Relaxed structures: P6/mmm SrAg5(10-10) on P4/mmm MnIr(101)

2 cells of SrAg5(10-10) on 2 of MnIr(101), with [1-210] along [010]; the film is strained by −0.7% and −4.2% in the plane and +2.7% along its normal. The learned potential PET-MAD placed the film on the substrate, for up to three pairs of terminations. DFT then relaxed up to 6 Å on each side of the interface, with the rest of the substrate held and the rest of the film rigid, and the same atoms of each slab alone.

The interface (30 Ag, 24 Ir, 24 Mn and 6 Sr atoms), relaxed in r2SCAN+rVV10:
84
Lattice="-2.8218 4.6704 0 -7.7299 -4.6704 0 0 0 40.32" pbc="T T F"
Mn -7.055 -4.262 7.16
Mn -8.466 -1.927 7.16
Ir -5.828 -1.927 7.16
Mn -3.19 -1.927 7.16
Ir -7.239 0.408 7.16
Mn -4.601 0.408 7.16
Ir -1.963 0.408 7.16
Ir -3.374 2.743 7.16
Ir -8.282 -3.41 9.334
Mn -5.644 -3.41 9.334
Ir -9.693 -1.075 9.334
Mn -7.055 -1.075 9.334
Ir -4.417 -1.075 9.334
Mn -1.779 -1.075 9.334
Ir -5.828 1.261 9.334
Mn -3.19 1.26 9.334
Ir -6.871 -2.557 11.508
Mn -4.233 -2.557 11.508
Ir -8.282 -0.222 11.508
Mn -5.644 -0.222 11.508
Ir -3.006 -0.222 11.508
Mn -0.368 -0.222 11.508
Ir -4.417 2.113 11.508
Mn -1.779 2.113 11.508
Mn -6.68 -4.035 13.672
Mn -8.09 -1.701 13.672
Ir -5.453 -1.701 13.678
Mn -2.815 -1.7 13.672
Ir -6.864 0.634 13.674
Mn -4.225 0.634 13.672
Ir -1.588 0.634 13.678
Ir -3 2.969 13.674
Ir -7.895 -3.176 15.84
Ir -9.314 -0.846 15.831
Ir -4.03 -0.841 15.841
Ir -5.449 1.49 15.832
Mn -5.267 -3.182 15.864
Mn -6.678 -0.847 15.864
Mn -1.402 -0.847 15.864
Mn -2.813 1.488 15.864
Ir -6.5 -2.333 18.005
Ir -7.935 -0.013 17.992
Mn -5.321 0.017 18.004
Ir -2.635 0.002 18.005
Mn -6.693 2.288 18.004
Ir -4.07 2.322 17.992
Mn -1.456 2.352 18.004
Mn -2.828 4.623 18.004
Ag -7.944 -3.204 20.203
Ag -4.078 -0.87 20.203
Ag -6.723 -0.842 20.477
Ag -8.107 1.447 20.477
Ag -2.857 1.492 20.478
Ag -4.24 3.782 20.477
Ag -9.343 -0.863 21.327
Ag -5.478 1.473 21.321
Ag -7.393 0.316 23.058
Ag -3.53 2.65 23.058
Sr -7.916 -3.188 23.223
Sr -4.055 -0.855 23.222
Ag -9.317 -0.846 24.798
Ag -5.452 1.489 24.798
Ag -5.268 -3.181 25.642
Ag -6.679 -0.846 25.642
Ag -1.403 -0.846 25.642
Ag -2.814 1.489 25.642
Ag -7.906 -3.181 26.487
Ag -4.041 -0.846 26.487
Ag -5.973 -2.014 28.175
Sr -9.317 -0.846 28.175
Ag -2.108 0.322 28.175
Sr -5.452 1.489 28.175
Ag -7.908 -3.183 29.844
Ag -4.043 -0.848 29.844
Ag -5.272 -3.181 30.689
Ag -6.678 -0.852 30.686
Ag -1.407 -0.846 30.689
Ag -2.813 1.483 30.686
Ag -9.321 -0.848 31.501
Ag -5.456 1.487 31.501
Sr -7.905 -3.183 33.171
Sr -4.04 -0.848 33.171
Ag -7.386 0.32 33.172
Ag -3.521 2.655 33.172

The strained slab of P6/mmm SrAg5(10-10) alone (30 Ag and 6 Sr atoms), relaxed in r2SCAN+rVV10:
36
Lattice="-2.8218 4.6704 0 -7.7299 -4.6704 0 0 0 26.88" pbc="T T F"
Ag -7.861 -3.149 6.814
Ag -3.996 -0.814 6.814
Ag -5.233 -3.131 7.588
Ag -6.621 -0.833 7.588
Ag -1.368 -0.796 7.588
Ag -2.757 1.502 7.588
Ag -9.271 -0.814 8.267
Ag -5.406 1.521 8.267
Sr -7.854 -3.148 10.012
Sr -3.989 -0.812 10.012
Ag -7.337 0.355 10.041
Ag -3.472 2.69 10.041
Ag -9.27 -0.813 11.693
Ag -5.405 1.522 11.693
Ag -5.221 -3.148 12.537
Ag -6.632 -0.813 12.537
Ag -1.356 -0.813 12.537
Ag -2.767 1.522 12.537
Ag -7.859 -3.148 13.381
Ag -3.994 -0.813 13.381
Ag -5.926 -1.981 15.07
Sr -9.27 -0.813 15.07
Ag -2.061 0.354 15.07
Sr -5.405 1.522 15.07
Ag -7.862 -3.15 16.738
Ag -3.997 -0.815 16.738
Ag -5.225 -3.148 17.583
Ag -6.631 -0.819 17.581
Ag -1.36 -0.813 17.583
Ag -2.766 1.516 17.581
Ag -9.274 -0.815 18.395
Ag -5.409 1.52 18.395
Sr -7.858 -3.15 20.066
Sr -3.993 -0.815 20.066
Ag -7.339 0.352 20.066
Ag -3.474 2.688 20.066

The interface (30 Ag, 24 Ir, 24 Mn and 6 Sr atoms), relaxed in r2SCAN+rVV10:
84
Lattice="-2.8218 4.6704 0 -7.7299 -4.6704 0 0 0 40.32" pbc="T T F"
Mn -7.055 -4.262 6.811
Mn -8.466 -1.927 6.811
Ir -5.828 -1.927 6.811
Mn -3.19 -1.927 6.811
Ir -7.239 0.408 6.811
Mn -4.601 0.408 6.811
Ir -1.963 0.408 6.811
Ir -3.374 2.743 6.811
Ir -8.282 -3.41 8.985
Mn -5.644 -3.41 8.985
Ir -9.693 -1.075 8.985
Mn -7.055 -1.075 8.985
Ir -4.417 -1.075 8.985
Mn -1.779 -1.075 8.985
Ir -5.828 1.261 8.985
Mn -3.19 1.26 8.985
Ir -6.871 -2.557 11.159
Mn -4.233 -2.557 11.159
Ir -8.282 -0.222 11.159
Mn -5.644 -0.222 11.159
Ir -3.006 -0.222 11.159
Mn -0.368 -0.222 11.159
Ir -4.417 2.113 11.159
Mn -1.779 2.113 11.159
Mn -6.681 -4.035 13.331
Mn -8.091 -1.702 13.331
Ir -5.449 -1.698 13.316
Mn -2.816 -1.7 13.331
Ir -6.864 0.635 13.324
Mn -4.226 0.633 13.331
Ir -1.584 0.637 13.316
Ir -2.999 2.97 13.324
Ir -7.902 -3.18 15.507
Mn -5.291 -3.157 15.503
Ir -9.337 -0.859 15.494
Mn -6.667 -0.88 15.503
Ir -4.037 -0.845 15.507
Mn -1.426 -0.822 15.503
Ir -5.472 1.476 15.494
Mn -2.802 1.455 15.503
Ir -7.899 0.008 17.554
Ir -4.035 2.344 17.554
Mn -3.869 -2.338 17.699
Mn -5.28 -0.001 17.699
Mn -0.004 -0.002 17.699
Mn -1.415 2.334 17.699
Ir -6.498 -2.332 17.773
Ir -2.633 0.004 17.773
Ag -5.035 -1.442 20.08
Ag -1.17 0.893 20.08
Sr -8.302 -0.224 20.325
Sr -4.437 2.11 20.325
Ag -6.963 -2.602 21.89
Ag -3.098 -0.269 21.892
Ag -4.324 -2.598 22.684
Ag -5.731 -0.266 22.68
Ag -0.457 -0.263 22.682
Ag -1.866 2.067 22.681
Ag -8.373 -0.268 23.585
Ag -4.509 2.068 23.584
Sr -6.967 -2.605 25.23
Sr -3.102 -0.27 25.23
Ag -6.446 0.898 25.23
Ag -2.581 3.233 25.23
Ag -8.378 -0.27 26.918
Ag -4.513 2.065 26.918
Ag -4.329 -2.605 27.763
Ag -5.74 -0.27 27.763
Ag -0.464 -0.27 27.763
Ag -1.875 2.065 27.763
Ag -6.967 -2.605 28.607
Ag -3.102 -0.27 28.607
Ag -5.035 -1.437 30.259
Sr -8.377 -0.272 30.288
Ag -1.17 0.898 30.259
Sr -4.513 2.063 30.288
Ag -6.969 -2.607 32.033
Ag -3.104 -0.272 32.033
Ag -5.751 -0.253 32.713
Ag -7.14 2.044 32.709
Ag -1.886 2.082 32.713
Ag -3.275 4.379 32.709
Ag -8.38 -0.271 33.485
Ag -4.515 2.064 33.485

The strained slab of P6/mmm SrAg5(10-10) alone (30 Ag and 6 Sr atoms), relaxed in r2SCAN+rVV10:
36
Lattice="-2.8218 4.6704 0 -7.7299 -4.6704 0 0 0 26.88" pbc="T T F"
Ag -4.995 -1.407 6.813
Sr -8.338 -0.239 6.782
Ag -1.132 0.928 6.813
Sr -4.475 2.097 6.782
Ag -6.928 -2.575 8.486
Ag -3.064 -0.238 8.488
Ag -4.288 -2.578 9.287
Ag -5.704 -0.238 9.291
Ag -0.425 -0.242 9.289
Ag -1.838 2.1 9.29
Ag -8.34 -0.238 10.131
Ag -4.474 2.095 10.13
Sr -6.928 -2.573 11.81
Sr -3.063 -0.238 11.81
Ag -6.406 0.929 11.81
Ag -2.542 3.265 11.81
Ag -8.339 -0.238 13.499
Ag -4.474 2.097 13.499
Ag -4.29 -2.573 14.343
Ag -5.701 -0.238 14.343
Ag -0.425 -0.238 14.343
Ag -1.836 2.097 14.343
Ag -6.928 -2.573 15.188
Ag -3.063 -0.238 15.188
Ag -4.996 -1.406 16.84
Ag -1.131 0.929 16.84
Sr -8.338 -0.24 16.869
Sr -4.473 2.095 16.869
Ag -6.929 -2.575 18.614
Ag -3.064 -0.24 18.614
Ag -5.712 -0.221 19.294
Ag -7.1 2.075 19.29
Ag -1.847 2.114 19.294
Ag -3.235 4.41 19.29
Ag -8.341 -0.239 20.066
Ag -4.476 2.096 20.066
